Relaxed crystal structures

Ba2Ni5Si4 (C2/m), relaxed in r2SCAN:
{"group": "C2/m", "cell": {"a": 12.304, "b": 3.959, "c": 9.407, "beta": 118.62}, "sites": [["Ba", "4i", 0.3251, 0, 0.356], ["Ni", "2a", 0, 0, 0], ["Ni", "4i", 0.1714, 0, 0.9331], ["Ni", "4i", 0.4539, 0, 0.8026], ["Si", "4i", 0.0252, 0, 0.2835], ["Si", "4i", 0.3634, 0, 0.9615]]}

Dy2NiSi2 (C2/m), relaxed in r2SCAN:
{"group": "C2/m", "cell": {"a": 10.234, "b": 4.158, "c": 10.017, "beta": 118.62}, "sites": [["Dy", "4i", 0.0061, 0, 0.3287], ["Dy", "4i", 0.1896, 0, 0.1047], ["Ni", "4i", 0.2728, 0, 0.6429], ["Si", "4i", 0.3499, 0, 0.4383], ["Si", "4i", 0.4946, 0, 0.1216]]}

MgNi3Si2 (Imma), relaxed in r2SCAN:
{"group": "Imma", "cell": {"a": 6.728, "b": 8.796, "c": 5.218}, "sites": [["Mg", "4e", 0, 0.25, 0.6965], ["Ni", "4c", 0.25, 0.25, 0.25], ["Ni", "8f", 0.2936, 0, 0], ["Si", "8h", 0, 0.0826, 0.1866]]}

MgNi3Si2 (P6/mmm), relaxed in r2SCAN:
{"group": "P6/mmm", "cell": {"a": 4.96, "c": 3.598}, "sites": [["Mg", "1a", 0, 0, 0], ["Ni", "3g", 0.5, 0, 0.5], ["Si", "2c", "1/3", "2/3", 0]]}

MgNi3Si2 (Imm2), relaxed in r2SCAN:
{"group": "Imm2", "cell": {"a": 6.669, "b": 8.825, "c": 5.243}, "sites": [["Mg", "2a", 0, 0, 0.6965], ["Mg", "2b", 0, 0.5, 0.2952], ["Ni", "4c", 0.278, 0, 0.27], ["Ni", "8e", 0.2958, 0.2476, 0.0085], ["Si", "4d", 0, 0.15, 0.2053], ["Si", "4d", 0, 0.3128, 0.8322]]}

MgNi3Si2 (P63/mmc), relaxed in PBEsol:
{"group": "P6_3/mmc", "cell": {"a": 3.907, "c": 11.03}, "sites": [["Mg", "2b", 0, 0, 0.25], ["Ni", "2a", 0, 0, 0], ["Ni", "4f", "1/3", "2/3", 0.1215], ["Si", "4f", "1/3", "2/3", 0.5894]]}

MgNi3Si2 (Imm2), relaxed in PBEsol:
{"group": "Imm2", "cell": {"a": 6.675, "b": 8.822, "c": 5.226}, "sites": [["Mg", "2a", 0, 0, 0.6965], ["Mg", "2b", 0, 0.5, 0.2957], ["Ni", "4c", 0.2756, 0, 0.2675], ["Ni", "8e", 0.2958, 0.2475, 0.0062], ["Si", "4d", 0, 0.1507, 0.2022], ["Si", "4d", 0, 0.3149, 0.8299]]}

CaNiSi2 (Cmcm), relaxed in r2SCAN:
{"group": "Cmcm", "cell": {"a": 4.083, "b": 16.766, "c": 3.896}, "sites": [["Ca", "4c", 0, 0.1078, 0.25], ["Ni", "4c", 0, 0.3224, 0.25], ["Si", "4c", 0, 0.4591, 0.25], ["Si", "4c", 0, 0.7507, 0.25]]}
